Relaxed structures: Fd-3m YPt2(100) on Pnma Ca2Sn(001)

4 cells of YPt2(100) on 3 of Ca2Sn(001), with [001] along [100]; the film is strained by +3.6% and −0.9% in the plane and −1.1% along its normal. The learned potential PET-MAD placed the film on the substrate, for up to three pairs of terminations. DFT then relaxed up to 6 Å on each side of the interface, with the rest of the substrate held and the rest of the film rigid, and the same atoms of each slab alone.

The interface (60 Ca, 56 Pt, 30 Sn and 28 Y atoms), relaxed in r2SCAN+rVV10:
174
Lattice="0 7.9072 0 -15.1215 0 0 0 0 50.4" pbc="T T F"
Ca -11.342 3.78 7.419
Ca -6.301 3.78 7.419
Ca -1.261 3.78 7.419
Sn -13.862 2.051 7.984
Sn -8.821 2.051 7.984
Sn -3.781 2.051 7.984
Ca -13.869 6.814 8.115
Ca -8.829 6.814 8.115
Ca -3.788 6.814 8.115
Ca -11.343 1.148 9.58
Ca -6.302 1.148 9.58
Ca -1.262 1.148 9.58
Sn -11.347 5.927 9.884
Sn -6.306 5.927 9.884
Sn -1.266 5.927 9.884
Ca -13.861 3.787 10.665
Ca -8.821 3.787 10.665
Ca -3.78 3.787 10.665
Ca -13.859 7.76 11.873
Ca -8.818 7.76 11.873
Ca -3.778 7.76 11.873
Sn -11.341 1.98 12.617
Sn -6.301 1.98 12.617
Sn -1.26 1.98 12.617
Ca -11.341 5.196 12.982
Ca -6.301 5.196 12.982
Ca -1.26 5.196 12.982
Ca -13.861 2.712 14.336
Ca -8.821 2.712 14.336
Ca -3.78 2.712 14.336
Sn -13.861 5.927 14.701
Sn -8.821 5.927 14.701
Sn -3.78 5.927 14.701
Ca -11.341 0.179 15.41
Ca -6.301 0.179 15.41
Ca -1.26 0.179 15.41
Ca -11.341 4.132 16.674
Ca -6.301 4.132 16.674
Ca -1.26 4.132 16.674
Sn -13.861 1.973 17.383
Sn -8.821 1.973 17.383
Sn -3.78 1.973 17.383
Ca -13.861 6.665 17.748
Ca -8.821 6.665 17.748
Ca -3.78 6.665 17.748
Ca -11.341 1.242 19.101
Ca -6.301 1.242 19.101
Ca -1.26 1.242 19.101
Sn -11.341 5.934 19.466
Sn -6.301 5.934 19.466
Sn -1.26 5.934 19.466
Ca -13.861 3.775 20.176
Ca -8.821 3.775 20.176
Ca -3.78 3.775 20.176
Ca -13.861 7.728 21.439
Ca -8.821 7.728 21.439
Ca -3.78 7.728 21.439
Sn -11.341 1.98 22.149
Sn -6.301 1.98 22.149
Sn -1.26 1.98 22.149
Ca -11.341 5.196 22.514
Ca -6.301 5.196 22.514
Ca -1.26 5.196 22.514
Ca -13.861 2.712 23.867
Ca -8.821 2.712 23.867
Ca -3.78 2.712 23.867
Sn -13.861 5.927 24.232
Sn -8.821 5.927 24.232
Sn -3.78 5.927 24.232
Ca -11.422 0.159 24.944
Ca -1.183 0.185 24.904
Ca -6.294 0.176 25.106
Ca -6.323 3.978 26.107
Ca -1.205 4.108 26.096
Ca -11.484 4.12 26.197
Sn -3.85 1.941 26.801
Sn -13.953 1.911 26.902
Sn -8.767 1.91 26.936
Ca -8.917 6.626 27.168
Ca -3.618 6.772 27.246
Ca -14.016 6.735 27.887
Sn -6.272 5.949 28.534
Ca -11.307 1.243 28.596
Ca -1.478 1.37 28.685
Sn -11.349 5.722 29.066
Ca -3.842 3.87 29.207
Ca -5.802 1.002 29.617
Sn -1.521 6.071 29.692
Ca -8.611 3.666 29.846
Ca -13.697 3.154 29.967
Pt -4.101 6.68 30.256
Y -9.025 7.367 30.694
Pt -1.267 3.698 30.929
Pt -12.364 7.65 30.858
Pt -6.652 5.603 31.06
Pt -14.253 5.812 31.052
Pt -2.859 1.676 31.189
Pt -10.461 1.901 31.283
Pt -7.621 1.625 31.756
Y -0.229 0.546 31.926
Y -11.483 4.664 32.048
Y -4.065 4.799 32.321
Pt -12.66 1.677 32.745
Pt -5.001 1.841 32.749
Pt -8.821 5.592 32.801
Pt -14.464 3.696 32.889
Pt -1.139 5.687 32.894
Pt -3.315 7.543 32.871
Pt -10.834 7.609 33.048
Pt -6.865 3.874 33.056
Y -6.386 7.31 33.184
Y -9.479 2.529 33.813
Y -2.077 2.606 33.828
Y -13.473 6.612 33.892
Pt -14.396 1.67 34.749
Pt -12.502 3.594 34.742
Pt -1.236 7.692 34.702
Pt -6.811 1.747 34.819
Pt -4.876 3.589 34.815
Pt -10.593 5.526 34.772
Pt -2.973 5.624 34.86
Pt -8.844 7.563 34.851
Y -4.11 0.539 35.572
Y -7.644 4.821 35.616
Y -11.594 0.749 35.712
Y -0.235 4.598 35.686
Pt -8.731 1.659 36.647
Pt -1.17 1.659 36.647
Pt -10.621 3.636 36.647
Pt -3.061 3.636 36.647
Pt -12.511 5.613 36.647
Pt -4.951 5.613 36.647
Pt -14.402 7.59 36.647
Pt -6.841 7.59 36.647
Y -13.457 2.648 37.591
Y -5.896 2.648 37.591
Y -9.676 6.601 37.591
Y -2.115 6.601 37.591
Pt -10.687 1.708 38.512
Pt -3.127 1.708 38.512
Pt -8.665 3.589 38.513
Pt -1.104 3.589 38.513
Pt -14.468 5.661 38.512
Pt -6.907 5.661 38.512
Pt -12.445 7.542 38.513
Pt -4.885 7.542 38.513
Y -7.787 0.671 39.421
Y -0.227 0.671 39.421
Y -11.568 4.625 39.421
Y -4.007 4.625 39.421
Pt -12.649 1.542 40.425
Pt -5.088 1.542 40.425
Pt -14.272 3.764 40.441
Pt -6.711 3.764 40.441
Pt -8.868 5.495 40.425
Pt -1.307 5.495 40.425
Pt -10.492 7.717 40.441
Pt -2.931 7.717 40.441
Y -9.677 2.65 41.145
Y -2.116 2.65 41.145
Y -13.457 6.604 41.145
Y -5.896 6.604 41.145
Pt -14.695 1.782 42.243
Pt -7.134 1.782 42.243
Pt -12.223 3.5 42.248
Pt -4.662 3.5 42.248
Pt -10.915 5.735 42.243
Pt -3.354 5.735 42.243
Pt -8.442 7.453 42.248
Pt -0.882 7.453 42.248
Y -11.575 0.678 42.986
Y -4.015 0.678 42.986
Y -7.795 4.632 42.986
Y -0.234 4.632 42.986

The strained slab of Fd-3m YPt2(100) alone (56 Pt and 28 Y atoms), relaxed in r2SCAN+rVV10:
84
Lattice="0 7.9072 0 -15.1215 0 0 0 0 25.6" pbc="T T F"
Pt -10.52 1.598 6.9
Pt -2.96 1.597 6.9
Pt -8.906 3.634 6.923
Pt -1.344 3.633 6.923
Pt -14.296 5.548 6.9
Pt -6.733 5.547 6.901
Pt -12.69 7.591 6.923
Pt -5.13 7.592 6.923
Y -7.834 0.6 7.559
Y -0.275 0.597 7.559
Y -11.623 4.539 7.561
Y -4.065 4.532 7.562
Pt -8.693 5.657 8.65
Pt -1.133 5.657 8.65
Pt -12.474 1.702 8.652
Pt -4.914 1.701 8.652
Pt -14.518 3.587 8.686
Pt -6.958 3.586 8.685
Pt -10.737 7.54 8.684
Pt -3.178 7.54 8.684
Y -9.717 2.597 9.523
Y -2.156 2.595 9.524
Y -13.498 6.551 9.521
Y -5.937 6.55 9.521
Pt -14.489 1.505 10.37
Pt -6.929 1.506 10.371
Pt -10.709 5.459 10.368
Pt -3.148 5.458 10.367
Pt -12.678 3.532 10.594
Pt -5.117 3.532 10.594
Pt -8.898 7.486 10.593
Pt -1.337 7.485 10.593
Y -11.626 0.634 11.441
Y -4.066 0.634 11.441
Y -7.845 4.589 11.441
Y -0.284 4.589 11.441
Pt -8.758 1.637 12.357
Pt -1.198 1.637 12.357
Pt -10.649 3.614 12.357
Pt -3.088 3.614 12.357
Pt -12.539 5.591 12.357
Pt -4.978 5.591 12.357
Pt -14.429 7.568 12.357
Pt -6.868 7.568 12.357
Y -13.484 2.626 13.3
Y -5.923 2.626 13.3
Y -9.704 6.579 13.3
Y -2.143 6.579 13.3
Pt -10.715 1.686 14.221
Pt -3.154 1.686 14.221
Pt -8.692 3.567 14.222
Pt -1.132 3.567 14.222
Pt -14.495 5.639 14.221
Pt -6.934 5.639 14.221
Pt -12.473 7.52 14.222
Pt -4.912 7.52 14.222
Y -7.815 0.649 15.13
Y -0.254 0.649 15.13
Y -11.595 4.603 15.13
Y -4.035 4.603 15.13
Pt -12.676 1.52 16.134
Pt -5.115 1.52 16.134
Pt -8.896 5.473 16.134
Pt -1.335 5.473 16.134
Pt -14.3 3.742 16.151
Pt -6.739 3.742 16.151
Pt -10.519 7.695 16.151
Pt -2.958 7.695 16.151
Y -9.704 2.628 16.854
Y -2.143 2.628 16.854
Y -13.485 6.582 16.854
Y -5.924 6.582 16.854
Pt -14.722 1.76 17.953
Pt -7.162 1.76 17.953
Pt -12.25 3.478 17.957
Pt -4.689 3.478 17.957
Pt -10.942 5.713 17.953
Pt -3.381 5.713 17.953
Pt -8.47 7.431 17.957
Pt -0.909 7.431 17.957
Y -11.603 0.656 18.695
Y -4.042 0.656 18.695
Y -7.822 4.61 18.695
Y -0.262 4.61 18.695

The interface (60 Ca, 56 Pt, 30 Sn and 28 Y atoms), relaxed in r2SCAN+rVV10:
174
Lattice="0 7.9072 0 -15.1215 0 0 0 0 50.4" pbc="T T F"
Ca -11.342 3.78 7.371
Ca -6.301 3.78 7.371
Ca -1.261 3.78 7.371
Sn -13.862 2.051 7.936
Sn -8.821 2.051 7.936
Sn -3.781 2.051 7.936
Ca -13.869 6.814 8.067
Ca -8.829 6.814 8.067
Ca -3.788 6.814 8.067
Ca -11.343 1.148 9.532
Ca -6.302 1.148 9.532
Ca -1.262 1.148 9.532
Sn -11.347 5.927 9.836
Sn -6.306 5.927 9.836
Sn -1.266 5.927 9.836
Ca -13.861 3.787 10.617
Ca -8.821 3.787 10.617
Ca -3.78 3.787 10.617
Ca -13.859 7.76 11.825
Ca -8.818 7.76 11.825
Ca -3.778 7.76 11.825
Sn -11.341 1.98 12.569
Sn -6.301 1.98 12.569
Sn -1.26 1.98 12.569
Ca -11.341 5.196 12.934
Ca -6.301 5.196 12.934
Ca -1.26 5.196 12.934
Ca -13.861 2.712 14.288
Ca -8.821 2.712 14.288
Ca -3.78 2.712 14.288
Sn -13.861 5.927 14.653
Sn -8.821 5.927 14.653
Sn -3.78 5.927 14.653
Ca -11.341 0.179 15.362
Ca -6.301 0.179 15.362
Ca -1.26 0.179 15.362
Ca -11.341 4.132 16.626
Ca -6.301 4.132 16.626
Ca -1.26 4.132 16.626
Sn -13.861 1.973 17.335
Sn -8.821 1.973 17.335
Sn -3.78 1.973 17.335
Ca -13.861 6.665 17.7
Ca -8.821 6.665 17.7
Ca -3.78 6.665 17.7
Ca -11.341 1.242 19.053
Ca -6.301 1.242 19.053
Ca -1.26 1.242 19.053
Sn -11.341 5.934 19.418
Sn -6.301 5.934 19.418
Sn -1.26 5.934 19.418
Ca -13.861 3.775 20.128
Ca -8.821 3.775 20.128
Ca -3.78 3.775 20.128
Ca -13.861 7.728 21.391
Ca -8.821 7.728 21.391
Ca -3.78 7.728 21.391
Sn -11.341 1.98 22.101
Sn -6.301 1.98 22.101
Sn -1.26 1.98 22.101
Ca -11.341 5.196 22.466
Ca -6.301 5.196 22.466
Ca -1.26 5.196 22.466
Ca -13.861 2.712 23.819
Ca -8.821 2.712 23.819
Ca -3.78 2.712 23.819
Sn -13.861 5.927 24.184
Sn -8.821 5.927 24.184
Sn -3.78 5.927 24.184
Ca -6.238 0.177 24.795
Ca -1.273 0.214 24.927
Ca -11.285 0.124 25.038
Ca -11.392 4.129 26.008
Ca -6.205 3.951 26.091
Ca -1.23 4.127 26.229
Sn -3.749 1.866 26.72
Sn -8.75 1.831 26.894
Sn -13.983 2.089 26.964
Ca -8.532 6.534 27.109
Ca -3.76 6.559 27.375
Ca -13.862 6.913 27.384
Sn -11.101 5.842 28.53
Ca -6.089 0.965 28.556
Ca -11.464 1.672 28.801
Ca -1.548 1.283 28.914
Sn -1.266 6.004 29.329
Ca -8.35 3.695 29.507
Ca -4.09 3.333 29.591
Ca -13.748 4.324 29.577
Sn -6.12 5.856 29.57
Pt -3.875 7.52 30.152
Y -8.846 0.056 30.282
Pt -1.168 3.556 30.631
Pt -11.862 7.363 30.594
Pt -6.723 1.97 31.08
Y -14.222 0.897 31.316
Y -10.816 4.76 31.513
Y -3.077 5.385 31.838
Pt -1.905 0.162 31.937
Pt -8.013 5.684 31.852
Pt -11.464 1.922 31.953
Pt -0.057 5.956 32.019
Pt -3.873 1.936 32.053
Pt -5.709 4.269 32.074
Pt -13.617 3.815 32.326
Y -5.802 7.58 32.251
Pt -10.005 7.692 32.616
Y -8.6 2.612 33.091
Y -1.212 2.689 33.265
Y -12.645 6.715 33.358
Pt -5.847 1.946 34.038
Pt -0.166 7.811 34.02
Pt -13.294 1.726 34.055
Pt -11.516 3.718 34.105
Pt -3.881 3.749 34.088
Pt -9.492 5.519 34.07
Pt -1.817 5.762 34.231
Pt -7.848 7.66 34.197
Y -3.211 0.506 34.769
Y -6.555 4.971 34.778
Y -10.59 0.862 35.132
Y -14.349 4.62 35.098
Pt -7.69 1.762 35.968
Pt -0.13 1.762 35.968
Pt -9.581 3.739 35.968
Pt -2.02 3.739 35.968
Pt -11.471 5.716 35.968
Pt -3.91 5.716 35.968
Pt -13.361 7.693 35.968
Pt -5.8 7.693 35.968
Y -12.416 2.751 36.912
Y -4.855 2.751 36.912
Y -8.635 6.704 36.912
Y -1.075 6.704 36.912
Pt -9.581 1.762 37.856
Pt -2.02 1.762 37.856
Pt -7.69 3.739 37.856
Pt -0.13 3.739 37.856
Pt -13.361 5.716 37.856
Pt -5.8 5.716 37.856
Pt -11.471 7.693 37.856
Pt -3.91 7.693 37.856
Y -14.387 0.843 38.762
Y -6.826 0.843 38.762
Y -10.607 4.796 38.762
Y -3.046 4.796 38.762
Pt -11.567 1.798 39.672
Pt -4.007 1.798 39.672
Pt -7.787 5.751 39.672
Pt -0.226 5.751 39.672
Pt -13.383 3.82 39.824
Pt -5.822 3.82 39.824
Pt -9.602 7.774 39.824
Pt -2.042 7.774 39.824
Y -8.787 2.843 40.52
Y -1.226 2.843 40.52
Y -12.567 6.797 40.52
Y -5.006 6.797 40.52
Pt -13.481 1.663 41.531
Pt -5.92 1.663 41.531
Pt -9.701 5.616 41.531
Pt -2.14 5.616 41.531
Pt -11.404 3.617 41.686
Pt -3.844 3.617 41.686
Pt -7.624 7.57 41.686
Pt -0.063 7.57 41.686
Y -10.648 0.797 42.477
Y -3.087 0.797 42.477
Y -14.428 4.75 42.477
Y -6.867 4.75 42.477
Pt -8.156 2.076 42.967
Pt -0.595 2.076 42.967
Pt -11.936 6.029 42.967
Pt -4.375 6.029 42.967

The strained slab of Fd-3m YPt2(100) alone (56 Pt and 28 Y atoms), relaxed in r2SCAN+rVV10:
84
Lattice="0 7.9072 0 -15.1215 0 0 0 0 25.6" pbc="T T F"
Pt -7.943 3.38 6.755
Pt -0.382 3.38 6.756
Pt -11.723 7.334 6.755
Pt -4.163 7.334 6.756
Y -14.247 0.67 7.245
Y -6.686 0.67 7.245
Y -10.467 4.624 7.245
Y -2.906 4.624 7.245
Pt -11.215 1.785 8.043
Pt -3.654 1.785 8.043
Pt -14.995 5.739 8.043
Pt -7.434 5.739 8.043
Pt -13.265 3.768 8.15
Pt -5.705 3.768 8.15
Pt -9.485 7.722 8.15
Pt -1.924 7.721 8.15
Y -8.616 2.557 9.171
Y -1.055 2.557 9.171
Y -12.396 6.511 9.171
Y -4.836 6.511 9.171
Pt -13.158 1.653 9.902
Pt -5.597 1.653 9.903
Pt -9.378 5.607 9.903
Pt -1.817 5.607 9.903
Pt -11.341 3.661 9.996
Pt -3.781 3.661 9.996
Pt -7.561 7.614 9.996
Pt -0.001 7.614 9.996
Y -10.424 0.601 10.957
Y -2.864 0.601 10.957
Y -14.205 4.555 10.957
Y -6.644 4.555 10.957
Pt -15.051 1.687 11.858
Pt -7.49 1.687 11.858
Pt -9.381 3.664 11.858
Pt -1.82 3.664 11.858
Pt -11.271 5.641 11.858
Pt -3.71 5.641 11.858
Pt -13.161 7.618 11.858
Pt -5.6 7.618 11.858
Y -12.216 2.676 12.802
Y -4.655 2.676 12.802
Y -8.436 6.629 12.802
Y -0.875 6.629 12.802
Pt -9.381 1.687 13.746
Pt -1.82 1.687 13.746
Pt -15.051 3.664 13.746
Pt -7.49 3.664 13.746
Pt -13.161 5.641 13.746
Pt -5.6 5.641 13.746
Pt -11.271 7.618 13.746
Pt -3.71 7.618 13.746
Y -14.187 0.768 14.652
Y -6.626 0.768 14.652
Y -10.407 4.721 14.652
Y -2.846 4.721 14.652
Pt -11.367 1.722 15.562
Pt -3.807 1.722 15.562
Pt -7.587 5.676 15.562
Pt -0.026 5.676 15.562
Pt -13.183 3.745 15.714
Pt -5.622 3.745 15.714
Pt -9.402 7.698 15.714
Pt -1.842 7.698 15.714
Y -8.587 2.768 16.41
Y -1.026 2.768 16.41
Y -12.367 6.721 16.41
Y -4.807 6.721 16.41
Pt -13.281 1.588 17.421
Pt -5.721 1.588 17.421
Pt -9.501 5.541 17.421
Pt -1.94 5.541 17.421
Pt -11.205 3.542 17.576
Pt -3.644 3.542 17.576
Pt -14.985 7.495 17.576
Pt -7.424 7.495 17.576
Y -10.448 0.722 18.367
Y -2.887 0.722 18.367
Y -14.228 4.675 18.367
Y -6.668 4.675 18.367
Pt -7.956 2.001 18.857
Pt -0.395 2.001 18.857
Pt -11.736 5.954 18.857
Pt -4.176 5.954 18.857

The interface (60 Ca, 56 Pt, 30 Sn and 28 Y atoms), relaxed in r2SCAN+rVV10:
174
Lattice="0 7.9072 0 -15.1215 0 0 0 0 50.4" pbc="T T F"
Ca -11.342 3.78 7.399
Ca -6.301 3.78 7.399
Ca -1.261 3.78 7.399
Sn -13.862 2.051 7.964
Sn -8.821 2.051 7.964
Sn -3.781 2.051 7.964
Ca -13.869 6.814 8.095
Ca -8.829 6.814 8.095
Ca -3.788 6.814 8.095
Ca -11.343 1.148 9.561
Ca -6.302 1.148 9.561
Ca -1.262 1.148 9.561
Sn -11.347 5.927 9.864
Sn -6.306 5.927 9.864
Sn -1.266 5.927 9.864
Ca -13.861 3.787 10.645
Ca -8.821 3.787 10.645
Ca -3.78 3.787 10.645
Ca -13.859 7.76 11.854
Ca -8.818 7.76 11.854
Ca -3.778 7.76 11.854
Sn -11.341 1.98 12.598
Sn -6.301 1.98 12.598
Sn -1.26 1.98 12.598
Ca -11.341 5.196 12.963
Ca -6.301 5.196 12.963
Ca -1.26 5.196 12.963
Ca -13.861 2.712 14.316
Ca -8.821 2.712 14.316
Ca -3.78 2.712 14.316
Sn -13.861 5.927 14.681
Sn -8.821 5.927 14.681
Sn -3.78 5.927 14.681
Ca -11.341 0.179 15.391
Ca -6.301 0.179 15.391
Ca -1.26 0.179 15.391
Ca -11.341 4.132 16.654
Ca -6.301 4.132 16.654
Ca -1.26 4.132 16.654
Sn -13.861 1.973 17.364
Sn -8.821 1.973 17.364
Sn -3.78 1.973 17.364
Ca -13.861 6.665 17.729
Ca -8.821 6.665 17.729
Ca -3.78 6.665 17.729
Ca -11.341 1.242 19.082
Ca -6.301 1.242 19.082
Ca -1.26 1.242 19.082
Sn -11.341 5.934 19.447
Sn -6.301 5.934 19.447
Sn -1.26 5.934 19.447
Ca -13.861 3.775 20.156
Ca -8.821 3.775 20.156
Ca -3.78 3.775 20.156
Ca -13.861 7.728 21.42
Ca -8.821 7.728 21.42
Ca -3.78 7.728 21.42
Sn -11.341 1.98 22.129
Sn -6.301 1.98 22.129
Sn -1.26 1.98 22.129
Ca -11.341 5.196 22.494
Ca -6.301 5.196 22.494
Ca -1.26 5.196 22.494
Ca -13.861 2.712 23.848
Ca -8.821 2.712 23.848
Ca -3.78 2.712 23.848
Sn -13.861 5.927 24.212
Sn -8.821 5.927 24.212
Sn -3.78 5.927 24.212
Ca -6.335 0.221 24.85
Ca -11.309 0.206 24.933
Ca -1.235 0.036 25.163
Ca -11.373 4.172 25.946
Ca -1.296 4.079 25.977
Ca -6.314 3.988 26.131
Sn -8.741 1.885 26.769
Sn -3.911 1.904 26.882
Sn -13.806 2.004 26.919
Ca -4.093 6.731 27.25
Ca -8.69 6.585 27.387
Ca -13.556 6.919 27.604
Sn -1.373 6.081 28.264
Ca -11.097 1.958 28.688
Ca -1.292 1.222 28.759
Ca -6.57 1.334 28.906
Sn -11.099 5.33 28.913
Ca -14.2 4.14 29.266
Ca -3.777 3.757 29.393
Sn -6.238 6.062 29.548
Ca -8.317 3.887 30.367
Pt -12.843 6.406 30.784
Y -4.214 0.205 31.017
Pt -1.074 2.85 31.14
Y -10.024 7.289 31.093
Y -13.479 1.24 31.247
Y -1.71 5.615 31.214
Pt -5.683 2.784 31.405
Pt -10.636 1.877 31.555
Pt -7.99 1.37 31.75
Pt -4.734 5.337 31.906
Pt -1.465 0.408 31.997
Y -11.205 4.378 32.021
Pt -13.904 4.078 32.125
Y -7.114 6.829 32.9
Y -3.332 2.856 32.967
Y -14.563 6.65 33.203
Pt -8.117 3.958 33.505
Pt -12.007 7.864 33.508
Pt -9.937 6.126 33.736
Pt -4.37 7.774 33.74
Pt -2.698 5.745 33.848
Pt -14.091 1.791 33.891
Pt -6.42 1.847 33.878
Pt -0.709 3.779 33.872
Y -9.48 1.269 34.289
Y -1.582 0.728 34.815
Y -5.413 4.682 34.769
Y -12.8 4.527 34.887
Pt -4.41 1.802 35.642
Pt -10.076 3.858 35.579
Pt -8.124 5.71 35.63
Pt -12.025 1.766 35.656
Pt -0.704 5.773 35.696
Pt -13.773 7.652 35.703
Pt -6.244 7.702 35.705
Pt -2.52 3.78 35.751
Y -14.825 2.755 36.606
Y -7.264 2.755 36.606
Y -11.045 6.709 36.606
Y -3.484 6.709 36.606
Pt -10.1 1.767 37.55
Pt -2.539 1.767 37.55
Pt -11.99 3.744 37.55
Pt -4.429 3.744 37.55
Pt -13.88 5.72 37.55
Pt -6.319 5.72 37.55
Pt -8.21 7.697 37.55
Pt -0.649 7.697 37.55
Y -12.931 0.781 38.471
Y -5.371 0.781 38.471
Y -9.151 4.735 38.471
Y -1.59 4.735 38.471
Pt -8.174 1.738 39.401
Pt -0.613 1.738 39.401
Pt -13.901 3.791 39.418
Pt -6.34 3.791 39.418
Pt -11.954 5.691 39.401
Pt -4.394 5.691 39.401
Pt -10.121 7.744 39.418
Pt -2.56 7.744 39.418
Y -11.037 2.759 40.385
Y -3.477 2.759 40.385
Y -14.818 6.712 40.385
Y -7.257 6.712 40.385
Pt -13.804 1.807 41.217
Pt -6.244 1.807 41.217
Pt -8.274 3.686 41.232
Pt -0.713 3.686 41.232
Pt -10.024 5.761 41.217
Pt -2.463 5.761 41.217
Pt -12.055 7.64 41.232
Pt -4.494 7.64 41.232
Y -9.144 0.791 42.424
Y -1.583 0.791 42.424
Y -12.925 4.745 42.424
Y -5.364 4.745 42.424
Pt -11.837 1.762 42.987
Pt -4.277 1.762 42.987
Pt -10.235 3.757 43.002
Pt -2.674 3.757 43.002
Pt -8.057 5.716 42.987
Pt -0.496 5.716 42.987
Pt -14.015 7.711 43.002
Pt -6.454 7.711 43.002

The strained slab of Fd-3m YPt2(100) alone (56 Pt and 28 Y atoms), relaxed in r2SCAN+rVV10:
84
Lattice="0 7.9072 0 -15.1215 0 0 0 0 25.6" pbc="T T F"
Y -3.831 0.573 6.736
Y -14.422 1.016 6.755
Y -1.576 4.748 6.839
Y -9.135 4.754 7.288
Pt -14.045 3.64 7.603
Pt -4.223 5.862 7.595
Pt -1.532 2.132 7.78
Pt -1.616 7.363 7.781
Pt -8.564 1.974 7.904
Pt -6.296 4.298 7.944
Pt -11.977 5.21 7.943
Pt -9.716 7.517 7.901
Y -11.388 2.334 8.428
Y -6.875 7.182 8.406
Y -3.733 3.108 9.019
Y -14.546 6.388 9.024
Pt -4.225 0.016 9.472
Pt -14.053 1.584 9.486
Pt -6.31 1.888 9.536
Pt -11.972 7.621 9.527
Pt -0.568 3.79 9.744
Pt -2.591 5.712 9.746
Pt -8.144 3.796 9.825
Pt -10.141 5.708 9.833
Y -9.135 0.789 10.526
Y -1.579 0.796 10.545
Y -12.7 4.489 10.67
Y -5.58 5.016 10.663
Pt -11.965 1.778 11.418
Pt -6.318 7.715 11.408
Pt -4.455 1.777 11.579
Pt -10.024 3.733 11.634
Pt -2.493 3.739 11.616
Pt -8.259 5.753 11.644
Pt -0.669 5.754 11.621
Pt -13.823 7.714 11.575
Y -14.809 2.772 12.496
Y -7.248 2.772 12.496
Y -11.028 6.726 12.496
Y -3.467 6.726 12.496
Pt -10.083 1.784 13.44
Pt -2.522 1.784 13.44
Pt -11.973 3.761 13.44
Pt -4.412 3.761 13.44
Pt -13.863 5.737 13.44
Pt -6.303 5.737 13.44
Pt -8.193 7.714 13.44
Pt -0.632 7.714 13.44
Y -12.915 0.798 14.361
Y -5.354 0.798 14.361
Y -9.134 4.752 14.361
Y -1.573 4.752 14.361
Pt -8.157 1.755 15.291
Pt -0.597 1.755 15.291
Pt -13.884 3.808 15.308
Pt -6.323 3.808 15.308
Pt -11.938 5.708 15.291
Pt -4.377 5.708 15.291
Pt -10.104 7.761 15.308
Pt -2.543 7.761 15.308
Y -11.021 2.776 16.275
Y -3.46 2.776 16.275
Y -14.801 6.729 16.275
Y -7.24 6.729 16.275
Pt -13.787 1.824 17.107
Pt -6.227 1.824 17.107
Pt -8.257 3.703 17.122
Pt -0.697 3.703 17.122
Pt -10.007 5.777 17.107
Pt -2.446 5.777 17.107
Pt -12.038 7.657 17.122
Pt -4.477 7.657 17.122
Y -9.127 0.808 18.314
Y -1.567 0.808 18.314
Y -12.908 4.762 18.314
Y -5.347 4.762 18.314
Pt -11.821 1.779 18.877
Pt -4.26 1.779 18.877
Pt -10.218 3.774 18.892
Pt -2.657 3.774 18.892
Pt -8.04 5.733 18.877
Pt -0.479 5.733 18.877
Pt -13.998 7.728 18.892
Pt -6.438 7.728 18.892
